Relaxed structures: Nb3Be on amorphous HfSiO4

The learned potential PET-MAD made the oxide and the electrode by melting and quenching. DFT then relaxed the atoms toward forces of 0.1 eV/Å.

A periodic stack of oxide and electrode (Be20Hf19Nb58O76Si19), relaxed in r2SCAN:
192
Lattice="10.5 0 0 0 10.5 0 0 0 26.8638" pbc="T T T"
O 7.282 7.338 0.016
Si 10.11 1.871 0.244
O 6.824 2.608 0.341
O 1.104 1.202 0.496
O 5.645 9.409 0.497
O 1.967 9.131 0.592
Si 6.977 8.556 1.045
Hf 5.68 1.119 1.076
O 4.103 6.814 1.134
O 8.464 9.258 1.147
Hf 10.322 8.267 1.161
O 6.114 5.084 1.439
O 9.219 1.758 1.564
O 0.565 6.466 1.562
O 3.7 1.174 1.676
Si 4.655 5.569 1.996
Hf 7.34 3.728 2.149
O 3.539 4.375 2.077
Hf 2.034 0.025 2.168
O 9.132 4.632 2.196
O 6.91 0.431 2.373
O 6.646 7.955 2.531
O 0.153 9.783 2.462
O 5.611 2.575 2.625
Si 10.081 5.824 2.695
O 9.111 7.201 2.723
Hf 8.789 0.208 2.971
Hf 3.745 2.706 3.081
O 3.038 9.155 3.153
O 4.934 5.94 3.539
Si 7.84 7.782 3.628
O 2.043 1.335 3.741
O 7.12 4.212 4.113
O 0.251 5.685 4.159
O 8.323 9.171 4.213
O 9.333 1.202 4.554
Si 3.161 8.869 4.744
O 7.594 6.734 4.811
Si 4.441 6.247 5.023
O 3.729 2.477 5.099
O 4.363 7.859 5.158
O 1.758 8.207 5.247
Si 2.721 1.227 5.278
Si 7.105 5.265 5.312
O 3.025 5.534 5.294
O 3.484 10.303 5.432
Hf 1.316 6.36 5.707
O 5.61 5.608 6
O 1.547 1.167 6.395
Hf 9.961 1.314 6.387
O 10.178 3.242 6.507
O 8.032 4.829 6.554
Si 9.458 4.493 7.22
O 0.018 5.736 7.157
Nb 8.438 8.797 7.781
Nb 7.356 0.342 8.226
Nb 5.107 6.318 8.427
Nb 1.877 0.528 8.499
Be 5.971 8.745 8.574
Nb 5.953 2.542 8.745
Be 9.889 0.242 8.788
O 9.306 3.976 8.761
Nb 3.255 8.262 8.874
Nb 1.502 6.002 9.045
Nb 3.369 3.568 9.123
Nb 0.691 2.817 9.255
Be 0.471 8.897 9.26
Be 7.377 7.111 9.444
Be 9.431 7.334 9.605
Nb 4.408 0.482 9.77
Nb 8.645 2.163 9.973
Nb 6.28 4.919 10.204
Nb 8.418 9.424 10.526
Nb 9.553 4.983 10.619
Be 2.389 1.825 10.706
Nb 5.565 8.053 10.934
Nb 3.656 6.049 10.953
Nb 0.484 0.264 11.144
Nb 6.543 0.908 11.181
Nb 0.799 7.182 11.193
Nb 2.852 9.168 11.368
Nb 4.628 2.913 11.477
Nb 1.949 4.213 11.649
Nb 8.003 6.734 12.074
Nb 0.038 2.676 12.398
Nb 7.822 3.798 12.405
Nb 8.55 0.959 12.928
Nb 5.37 5.273 12.986
Nb 2.756 1.416 13.106
Nb 10.129 8.69 13.112
Nb 4.958 10.37 13.146
Nb 7.303 8.929 13.223
Nb 10.171 5.3 13.556
Nb 4.546 7.664 13.584
Be 3.534 3.681 13.709
Nb 2.254 6.296 13.802
Nb 2.157 9.297 13.923
Nb 5.934 2.665 13.952
Be 0.352 0.849 14.232
Be 8.825 7.328 14.724
Nb 1.526 3.18 15.083
Nb 7.323 5.372 15.094
Nb 8.979 2.863 15.18
Be 4.277 9.578 15.417
Nb 6.709 0.463 15.453
Nb 9.124 9.818 15.493
Nb 4.169 1.674 15.845
Nb 4.192 4.715 15.827
Nb 6.323 8.053 15.758
Nb 0.557 7.832 15.944
Be 9.74 5.348 16.082
Be 1.473 5.437 16.147
Be 0.057 1.393 16.362
Nb 3.271 7.344 16.363
Nb 2.081 10.472 16.359
Nb 6.509 3.13 16.724
Nb 8.492 7.3 17.257
Be 2.53 2.571 17.475
Be 7.443 9.739 17.478
Be 5.763 5.775 17.607
Nb 0.223 3.555 17.719
Be 10.389 9.728 17.672
Be 5.886 0.933 17.829
Nb 8.555 1.401 17.811
Nb 4.799 9.213 17.838
Nb 8.209 4.48 17.988
Be 2.082 8.734 18.073
Nb 0.241 6.343 18.258
Be 0.861 1.226 18.365
Nb 2.818 5.23 18.408
O 6.952 6.315 18.587
Nb 4.684 3.166 18.749
Nb 3.483 0.604 18.988
O 6.042 8.676 19.614
Nb 2.147 2.961 19.908
Si 6.819 7.285 19.909
O 8.402 7.55 20.214
Hf 6.796 0.072 20.315
Hf 9.429 2.493 20.372
O 2.836 6.204 20.457
O 0.215 6.577 20.619
O 5.668 3.546 20.683
O 4.919 0.705 20.792
O 10.458 9.179 20.824
O 8.256 4.028 20.994
Hf 4.593 5.245 21.045
O 6.068 6.488 21.058
Si 9.715 7.792 21.094
O 7.559 1.687 21.38
Si 1.542 5.966 21.413
O 0.587 1.857 21.464
Si 6.985 3.215 21.631
O 2.649 10.43 21.585
O 1.4 4.376 21.659
Si 3.813 0.995 21.943
O 7.382 9.358 21.939
O 3.161 2.488 22.007
Hf 0.73 10.397 22.129
O 9.402 7.798 22.728
O 1.538 6.706 22.839
O 4.08 5.541 22.876
O 6.494 3.465 23.142
Si 7.911 8.516 23.193
O 9.76 0.67 23.274
Hf 1.427 3.083 23.252
O 4.497 0.693 23.396
O 7.152 7.214 23.75
O 10.087 3.518 23.902
O 1.119 9.361 23.896
Si 8.784 0.486 24.514
O 2.179 1.393 24.509
Hf 0.623 7.37 24.478
O 8.236 9.448 24.492
O 2.276 4.195 24.593
O 7.57 1.466 24.726
Hf 3.586 5.633 24.693
Si 3.759 0.922 24.81
Hf 6.412 2.995 25.128
Si 9.584 4.302 25.222
O 10.111 5.832 25.22
O 4.908 7.271 25.344
O 7.934 4.488 25.361
O 5.272 4.734 25.394
Hf 6.692 6.276 25.384
O 2.369 7.173 25.484
O 3.396 10.046 25.615
O 4.774 1.769 25.747
Hf 1.265 10.229 25.747
O 9.796 0.756 25.846
O 10.484 8.594 26.047
O 10.065 3.358 26.483
Hf 3.833 8.232 26.687

A periodic stack of oxide and electrode (Be20Hf19Nb58O76Si19), relaxed in r2SCAN:
192
Lattice="10.5 0 0 0 10.5 0 0 0 26.5834" pbc="T T T"
O 1.441 7.486 0.303
O 4.978 0.692 0.447
O 8.508 0.901 0.363
O 2.342 10.348 0.387
O 1.062 4.042 0.511
O 3.416 5.217 0.457
O 7.173 8.719 0.806
O 3.297 2.533 0.999
Hf 5.353 9.289 0.996
Si 2.549 4.021 1.095
Hf 0.873 9.314 1.112
Hf 8.272 7.214 1.341
Si 9.148 1.372 1.768
O 9.311 2.973 1.784
O 9.384 5.451 1.839
O 0.067 0.608 2.023
O 5.919 3.608 1.956
O 6.692 6.177 1.972
Hf 4.922 2 2.309
O 4.116 8.434 2.315
O 9.72 8.383 2.325
O 5.946 0.2 2.674
O 2.58 4.139 2.71
Si 6.258 4.918 2.88
O 8.326 1.016 3.141
O 1.887 9.674 3.071
Hf 9.421 4.233 3.435
Si 3.224 8.823 3.557
O 7.623 8.996 3.747
Si 7.133 0.051 3.772
O 7.501 4.475 3.842
O 4.999 5.295 3.852
Si 9.177 8.511 3.889
O 0.797 2.659 4.048
Hf 0.717 0.553 4.095
Si 1.787 4 4.095
O 4.848 2.173 4.223
O 0.667 5.177 4.167
O 2.667 7.575 4.427
O 9.17 7.022 4.454
O 4.039 9.79 4.578
O 9.989 9.64 4.703
O 2.932 4.152 5.223
O 6.822 0.472 5.287
Si 4.386 4.905 5.301
O 1.886 0.336 5.603
O 9.303 4.281 5.62
Hf 10.152 6.119 5.969
Si 2.888 7.313 6.026
Si 3.304 10.182 5.982
O 5.473 4.03 6.127
Hf 5.756 1.951 6.171
O 4.132 6.284 6.162
O 1.505 6.736 6.596
Nb 7.53 4.498 6.721
O 4.168 0.787 6.752
O 3.169 8.748 6.763
Nb 7.16 9.219 7.647
Nb 9.924 3.761 7.789
Nb 9.43 8.875 7.952
Be 8.712 0.718 8.084
Be 7.698 2.566 8.065
Nb 8.572 6.437 8.471
Nb 0.895 6.244 8.665
Nb 3.79 1.127 8.841
Nb 5.763 6.4 9.029
Nb 1.64 2.878 9.201
Be 5.118 9.193 9.182
Nb 0.682 0.027 9.323
Be 8.012 4.235 9.308
Nb 5.631 3.498 9.407
Nb 6.514 0.929 9.565
Nb 3.233 5.161 9.61
Nb 2.678 8.759 9.789
Nb 9.456 2.04 10.066
Be 8.776 10.174 10.058
Nb 7.084 8.558 10.509
Nb 10.312 4.762 10.709
Nb 9.935 7.826 10.71
Be 3.705 2.74 10.79
Nb 7.395 5.919 11.221
Nb 4.597 7.582 11.238
Nb 4.664 0.08 11.299
Nb 1.893 1.165 11.352
Be 2.087 3.856 11.492
Nb 1.911 6.692 11.636
Nb 7.809 3.358 11.684
Be 1.203 9.25 11.67
Be 10.067 0.029 11.776
Be 5.508 2.357 11.922
Nb 4.53 4.833 12
Nb 7.631 0.675 12.228
Nb 10.354 2.581 12.968
Nb 8.589 8.519 12.984
Nb 3.31 9.196 13.007
Be 6.023 9.281 12.96
Nb 9.4 5.863 13.185
Nb 3.278 2.521 13.38
Nb 1.589 4.902 13.617
Be 9.536 0.142 13.801
Nb 6.356 3.968 13.774
Nb 6.372 6.902 13.796
Nb 0.74 8.104 13.842
Nb 1.56 0.485 14.325
Nb 5.305 0.993 14.327
Be 7.997 1.863 14.409
Nb 3.665 6.802 14.385
Be 5.043 8.939 14.909
Be 9.917 1.433 15.245
Nb 8.86 4.079 15.194
Nb 7.406 9.896 15.218
Nb 1.186 3.123 15.505
Nb 4.126 4.265 15.584
Be 6.51 5.286 15.875
Nb 1.093 6.185 15.915
Nb 8.523 6.923 16.008
Be 3.298 1.641 16.123
Nb 10.26 9.49 16.094
Nb 2.753 9.068 16.193
Nb 6.444 2.736 16.352
Nb 5.729 7.424 16.781
Nb 5.441 10.234 17.132
Nb 8.769 2.041 17.209
Nb 0.978 1.254 17.363
Nb 3.17 6.878 17.627
Nb 2.549 3.9 17.681
Nb 8.211 9.071 17.67
Nb 10.188 4.354 17.755
Be 5.2 4.893 17.816
Be 3.203 0.299 17.981
Nb 7.685 4.997 17.992
Nb 10.464 7.213 18.017
Nb 4.625 2.394 18.243
Be 1.505 9.29 18.451
O 0.358 1.317 19.557
O 0.824 9.357 19.904
O 10.202 4.044 20.151
O 7.771 5.198 20.201
O 9.981 6.741 20.331
O 4.759 2.817 20.449
Si 0.528 2.685 20.491
O 2.093 2.963 20.714
Hf 5.833 4.567 20.68
Si 9.281 5.326 20.739
Si 0.147 0.166 20.777
O 9.195 9.907 20.997
O 4.526 5.861 21.349
Si 3.493 2.441 21.391
Hf 0.577 8.011 21.49
O 10.326 1.768 21.711
O 2.562 8.299 21.701
O 3.411 0.879 21.773
O 0.958 10.227 22.203
O 1.303 6.087 22.31
O 9.392 5.182 22.367
O 6.628 4.157 22.478
O 6.741 0.358 22.632
Hf 3.313 6.669 22.598
O 7.143 7.984 22.565
O 3.667 3.379 22.701
Hf 8.299 9.577 22.7
Hf 3.01 9.903 22.992
O 0.833 3.544 23.123
Si 0.322 5.049 23.164
O 9.924 8.197 23.204
O 4.544 8.266 23.265
Hf 0.512 1.658 23.735
Si 6.079 7.967 23.786
Si 6.154 0.374 24.128
O 9.225 0.397 24.11
O 4.54 0.467 24.292
Si 3.566 3.788 24.264
O 3.279 5.423 24.273
O 2.098 7.808 24.346
O 1.975 0.425 24.388
Hf 6.601 4.586 24.365
O 6.116 6.522 24.499
O 6.588 9.325 24.637
O 0.196 5.531 24.71
O 7.037 1.474 24.966
O 2.512 2.825 25.004
O 5.01 3.59 24.959
Hf 0.13 7.706 25.087
O 9.855 2.405 25.276
Si 8.618 1.312 25.378
O 8.031 4.194 25.615
Hf 3.321 1.161 25.957
Hf 3.105 6.859 25.964
O 10.233 9.318 26.108
O 9.165 6.697 26.225
O 4.46 8.186 26.19
Hf 9.737 4.62 26.538

A periodic stack of oxide and electrode (Be20Hf19Nb58O76Si19), relaxed in r2SCAN:
192
Lattice="10.5 0 0 0 10.5 0 0 0 26.2957" pbc="T T T"
O 5.84 9.604 0.09
Hf 1.459 2.341 0.18
O 3.483 5.468 0.268
O 10.033 2.054 0.361
Si 2.139 8.949 0.593
Hf 10.251 6.338 0.657
O 1.298 7.627 0.938
O 8.26 9.873 1.056
O 1.326 10.268 1.244
O 5.483 7.249 1.321
O 3.605 9.058 1.313
Si 5.213 8.845 1.395
O 8.866 7.218 1.608
O 2.435 2.395 1.926
O 7.848 2.95 1.853
Hf 4.442 5.722 1.873
O 0.174 4.845 1.956
O 4.907 3.514 2.124
Si 6.513 3.525 2.573
Hf 8.344 8.79 2.732
O 6.019 9.324 2.732
Si 3.715 2.46 2.847
O 6.569 5.169 2.798
Si 0.762 10.345 2.829
O 4.54 1.136 3.154
O 10.493 1.235 3.176
O 10.212 9.176 3.157
O 3.234 6.302 3.281
Si 10.471 4.989 3.537
Hf 8.78 1.981 3.807
O 2.088 10.148 3.77
O 7.866 0.256 3.919
O 6.652 2.686 3.941
O 8.878 4.89 3.922
O 0.637 6.373 4.034
Si 7.503 5.79 4.105
O 7.74 7.356 4.124
O 3.333 3.248 4.218
Hf 5.814 0.187 4.361
O 0.678 3.756 4.366
Si 2.187 6.516 4.509
O 4.39 9.431 5.1
Si 2.752 9.474 5.075
Si 2.107 3.732 5.189
O 2.317 7.929 5.232
O 6.641 5.253 5.368
O 2.428 5.292 5.569
O 8.558 2.638 5.682
O 5.434 1.479 5.99
Hf 6.503 3.25 6.004
O 2.307 10.309 6.395
O 2.138 2.793 6.49
Nb 8.002 8.269 7.039
Nb 5.394 8.596 7.07
O 4.948 3.984 7.177
Be 1.244 0.342 7.375
Hf 3.895 2.042 7.471
Nb 6.167 6.139 7.513
Nb 8.994 2.984 7.743
Nb 6.662 0.368 8.038
Nb 3.339 9.551 8.328
Nb 0.519 5.489 8.527
Nb 1.175 3.087 8.616
Nb 9.266 10.204 8.574
Nb 3.58 4.778 8.71
Be 8.413 5.802 8.682
Nb 6.564 3.748 8.758
Be 9.785 7.715 8.784
Be 7.905 1.865 9.692
Nb 7.375 8.1 9.713
Nb 1.917 0.486 9.785
Nb 4.546 7.056 9.814
Be 5.375 9.588 9.772
Be 9.934 1.575 9.963
Nb 5.203 1.683 9.988
Nb 1.663 7.773 9.959
Be 3.01 2.818 10.358
Nb 9.318 4.007 10.42
Be 7.008 5.626 10.566
Be 3.516 9.168 10.792
Nb 9.537 6.521 10.992
Nb 1.869 5.048 11.075
Nb 9.959 9.402 11.082
Nb 7.3 0.051 11.236
Be 6.956 3.194 11.151
Nb 4.735 4.364 11.405
Nb 1.053 2.09 11.73
Be 5.568 8.7 11.714
Nb 4.131 0.714 12.031
Be 5.706 6.592 12.088
Be 1.087 7.126 12.241
Nb 8.924 2.143 12.34
Nb 1.618 9.84 12.65
Nb 3.425 7.631 12.75
Nb 7.878 7.776 12.809
Nb 10.393 4.589 13.119
Nb 7.297 4.856 13.109
Nb 6.333 2.314 13.443
Nb 2.966 3.124 13.364
Nb 9.015 0.063 13.894
Nb 6.226 10.071 13.895
Nb 4.483 5.089 14.006
Nb 10.446 8.101 14.153
Nb 1.823 5.984 14.543
Nb 3.572 10.454 14.465
Nb 0.896 1.827 14.635
Nb 5.625 7.46 14.664
Nb 8.849 2.904 15.092
Nb 9.191 6.074 15.282
Be 1.245 9.859 15.37
Be 0.384 4.146 15.525
Be 7.245 1.027 15.828
Nb 4.774 2.614 15.81
Nb 3.088 7.966 15.837
Nb 6.89 4.603 15.935
Nb 7.977 8.747 15.92
Be 2.409 3.616 15.95
Nb 9.722 0.353 16.583
Nb 5.272 10.101 16.63
Nb 2.523 1.008 16.831
Nb 4.091 5.434 16.751
Nb 0.442 8.028 17.043
Be 9.054 4.405 17.377
Nb 1.246 5.418 17.408
Be 8.155 2.383 17.52
Nb 0.497 2.743 17.532
Nb 5.881 7.128 17.657
Be 6.06 1.965 17.769
Nb 7.385 10.332 18.045
Nb 8.268 6.874 18.054
Nb 3.338 3.156 18.284
Nb 6.583 4.36 18.556
O 1.539 3.992 19.095
Si 1.288 6.807 19.52
O 0.864 8.385 19.627
O 4.064 0.109 20.129
O 6.852 9.809 20.17
O 0.229 5.819 20.425
O 8.264 7.413 20.359
O 2.84 2.477 20.541
O 9.425 9.823 20.496
O 1.439 0.167 20.554
O 7.021 4.41 20.635
Hf 8.788 5.427 20.715
O 2.476 6.527 20.692
O 4.997 8.102 20.652
Si 5.26 9.675 20.703
Si 8.127 8.953 20.843
Si 0.466 9.408 20.823
Si 2.837 0.908 20.857
Hf 1.833 4.431 21.163
O 3.832 4.798 21.574
O 9.912 3.758 21.784
Hf 4.061 6.921 21.986
O 8.478 1.286 22.069
Hf 5.635 4.165 22.089
O 5.366 10.267 22.227
O 0.443 8.664 22.267
O 7.748 8.993 22.434
O 2.935 0.815 22.55
Si 9.549 2.344 22.558
O 5.879 6.09 22.643
O 3.021 8.625 22.603
O 0.406 1.484 22.68
O 6.39 2.519 22.776
O 1.037 5.663 22.885
O 8.549 5.981 22.907
Hf 6.917 0.72 23.139
O 2.166 3.332 23.116
Si 1.836 1.764 23.358
Hf 7.154 7.467 23.572
Hf 1.438 7.586 23.623
O 3.19 6.454 23.858
O 5.361 8.347 23.896
Hf 4.003 9.755 23.933
O 9.146 2.999 24.039
Hf 9.974 5 23.963
O 4.797 3.915 24.067
O 4.984 1.046 24.467
Hf 2.996 4.669 24.791
O 1.822 1.212 24.857
O 0.058 6.795 24.925
O 7.709 0.424 24.97
Si 5.002 2.583 25.07
O 7.807 8.258 25.236
O 2.411 8.981 25.231
O 1.149 4.109 25.486
O 3.586 2.848 25.84
O 6.389 2.833 25.859
O 8.998 4.858 25.866
Hf 8.426 2.939 26.046
Si 7.456 9.667 25.991

A periodic stack of oxide and electrode (Be20Hf19Nb58O76Si19), relaxed in r2SCAN:
192
Lattice="10.5 0 0 0 10.5 0 0 0 26.199" pbc="T T T"
O 8.814 1.498 0.145
O 5.589 5.169 0.088
Hf 3.598 5.121 0.2
O 3.616 3.182 0.253
Hf 4.512 1.335 0.395
Si 10.395 1.415 0.402
O 6.284 2.251 0.374
O 3.595 9.717 0.44
O 9.715 6.064 0.489
O 0.369 10.363 0.502
Si 7.739 2.373 0.998
O 1.571 4.502 1.044
O 7.235 7.012 1.027
O 8.253 3.873 1.115
Hf 0.896 6.353 1.444
O 9.982 8.223 1.537
O 2.871 1.213 1.634
O 5.457 0.358 1.889
O 0.192 2.136 1.862
Si 0.457 9.466 1.858
O 3.198 6.163 1.974
O 1.887 8.648 1.98
Hf 2.194 2.947 2.147
Hf 8.403 5.565 2.086
Si 3.415 9.411 2.074
O 4.632 8.365 2.352
O 7.811 1.586 2.514
O 10.266 5.625 3.033
Si 6.421 0.848 3.052
O 3.66 3.915 3.097
O 0.017 10.283 3.135
O 7.361 4.58 3.522
Si 3.526 5.482 3.46
O 7.824 7.19 3.536
O 3.243 10.171 3.524
Hf 5.775 7.854 3.801
O 6.909 9.963 3.837
Hf 10.113 1.61 3.892
O 5.724 1.809 4.106
O 1.222 3.062 4.111
O 4.868 6.146 4.073
O 2.232 5.74 4.449
O 9.271 3.334 4.789
Si 7.922 4.258 4.968
Hf 0.457 4.974 5.029
Si 8.558 7.285 4.984
Si 3.451 9.732 5.068
O 10.004 7.921 5.161
O 4.761 8.798 5.184
O 9.003 0.149 5.28
O 0.87 0.896 5.306
Si 7.533 9.985 5.388
O 8.682 5.705 5.498
O 2.165 8.867 5.57
O 7.486 8.351 5.69
O 3.624 0.629 5.959
Hf 5.467 2.225 6.013
O 6.893 3.649 6.037
Hf 0.327 9.57 6.036
Hf 2.033 2.364 6.118
O 3.825 3.317 6.161
O 6.581 0.38 6.317
O 0.663 6.063 6.785
Nb 2.579 6.797 7.158
Nb 9.661 1.838 8.13
Nb 0.842 4.423 8.137
Nb 3.784 0.351 8.165
Nb 3.627 4.027 8.18
Nb 6.283 0.398 8.427
Nb 5.271 5.987 8.47
Nb 10.371 7.308 8.462
Be 2.063 8.708 8.563
Be 0.473 9.983 8.586
Nb 6.562 3.439 8.887
Be 8.922 4.581 8.862
Be 6.715 8.229 8.933
Be 4.322 8.43 8.889
Nb 1.746 1.855 9.081
Be 7.834 6.409 9.174
Nb 8.587 10.003 9.445
Nb 2.554 6.654 9.836
Be 0.157 0.541 10.295
Nb 9.652 2.778 10.476
Nb 4.117 1.907 10.579
Nb 2.779 9.882 10.657
Nb 1.949 4.036 10.803
Nb 10.212 5.777 10.821
Nb 5.856 9.814 10.819
Nb 5.41 7.082 10.914
Nb 0.517 8.672 10.928
Nb 4.66 4.558 11.035
Nb 7.392 4.838 11.043
Nb 6.822 1.871 11.065
Nb 8.345 7.866 11.208
Nb 8.985 0.142 12.109
Nb 1.284 1.525 12.235
Be 3.697 8.36 12.426
Nb 2.267 6.38 12.629
Nb 8.609 3.179 13.003
Be 10.348 7.241 12.961
Nb 3.858 0.369 13.217
Nb 0.561 4.286 13.235
Nb 6.16 8.712 13.157
Nb 3.336 3.365 13.271
Nb 8.022 6.239 13.45
Nb 6.001 3.435 13.585
Nb 1.328 9.537 13.661
Nb 5.014 5.974 13.83
Nb 6.739 0.8 13.861
Nb 8.987 8.934 14.363
Nb 9.578 1.336 14.651
Nb 3.611 7.938 14.991
Be 4.468 1.786 15.218
Be 5.14 10.008 15.35
Nb 1.814 2.273 15.378
Be 4.462 3.927 15.506
Nb 9.694 4.366 15.482
Be 6.91 5.234 15.54
Nb 2.353 5.271 15.462
Nb 0.566 7.434 15.454
Nb 6.587 7.891 15.595
Be 8.639 6.604 15.907
Nb 6.882 2.717 16.08
Nb 2.728 10.315 16.221
Nb 7.589 0.157 16.542
Nb 0.054 10.241 16.508
Nb 4.784 5.926 16.945
Be 5.099 0.815 17.024
Nb 9.531 2.459 17.277
Be 1.199 3.863 17.277
Be 8.044 4.704 17.335
Nb 2.542 7.746 17.51
Nb 8.763 8.467 17.527
Nb 10.316 5.976 17.624
Be 7.187 6.607 17.561
Nb 5.09 8.865 17.619
Nb 3.668 2.832 17.657
Be 2.554 5.344 18.043
Nb 1.427 1.615 18.425
Nb 3.57 0.18 18.902
O 10.408 7.497 19.388
Be 1.319 4.078 19.461
O 4.621 2.371 19.731
Si 1.555 6.792 19.779
O 8.386 9.084 19.791
O 6.612 0.606 19.872
O 0.952 5.316 20.428
Si 9.87 8.689 20.387
O 1.39 2.879 20.494
O 0.361 9.951 20.47
Si 5.96 1.918 20.605
O 5.866 8.71 20.633
Si 7.124 9.77 20.622
O 7.16 2.958 20.917
O 2.018 7.673 21.058
O 2.913 0.163 21.275
Hf 3.26 2.197 21.397
O 3.611 4.187 21.876
O 9.923 8.098 21.886
O 5.18 1.583 22.002
O 4.747 6.606 22.012
Si 5.807 7.822 22.026
Hf 1.584 9.411 21.981
Hf 0.678 4.144 22.147
O 7.612 10.128 22.099
O 7.288 7.246 22.206
O 9.198 4.919 22.474
Hf 7.663 3.478 22.73
Si 4.556 5.154 22.734
O 9.976 2.607 22.95
O 1.925 2.613 23.069
O 5.994 4.528 23.135
Hf 8.961 6.827 23.113
O 5.405 8.903 23.205
O 1.128 5.746 23.303
O 0.845 0.187 23.385
Si 0.661 1.742 23.708
O 2.555 8.134 23.735
Hf 6.787 0.112 23.862
O 7.428 1.951 23.854
O 3.624 5.585 24.121
Si 2.216 6.562 24.147
O 9.981 7.767 24.529
O 4.915 0.352 24.796
O 7.597 6.602 24.825
Hf 4.117 8.97 24.843
O 7.717 9.502 25.19
O 0.657 2.038 25.318
O 5.149 7.543 25.59
O 2.087 6.581 25.769
Si 6.367 6.514 25.915
Hf 8.815 8.02 26.016
